Relaxed structures from a DFT study of the gas-phase ligand exchange SnCl4 + SiH3N(CH3)2 → Sn(N(CH3)2)Cl3 + SiH3Cl

They can include metastable forms and fragments. Learned potentials proposed many of the starting structures.

A free molecule (2 C, 3 Cl, 6 H, 1 N and 1 Sn atoms, singlet), relaxed in ωB97X-D3(BJ):
13
pbc="F F F"
Sn -1.237 -0.509 1.051
C -0.062 1.089 -1.115
H -1.121 1.34 -1.28
H 0.417 1.005 -2.106
H 0.418 1.928 -0.574
N 0.056 -0.184 -0.413
C 1.435 -0.588 -0.165
H 1.955 -0.72 -1.13
H 1.463 -1.555 0.36
H 2.003 0.152 0.43
Cl -0.912 0.822 2.901
Cl -1.057 -2.68 1.746
Cl -3.356 -0.1 0.295

The reactants' complex (2 C, 4 Cl, 9 H, 1 N, 1 Si and 1 Sn atoms, singlet), relaxed in ωB97X-D3(BJ):
18
pbc="F F F"
Sn -1.611 -1.216 -0.228
Cl -1.867 -0.366 -2.372
Cl -0.125 -2.973 0.037
Cl -2.309 -0.047 1.662
Cl -3.523 -2.542 -0.314
C 1.297 -0.215 -1.014
H 2.107 0.53 -1.036
H 1.71 -1.186 -0.718
H 0.862 -0.305 -2.019
N 0.242 0.208 -0.055
C -0.159 1.605 -0.37
H -0.439 1.677 -1.428
H -1.014 1.897 0.252
H 0.679 2.295 -0.175
Si 0.885 0.155 1.638
H 2.35 0.35 1.493
H 0.601 -1.152 2.253
H 0.316 1.285 2.395
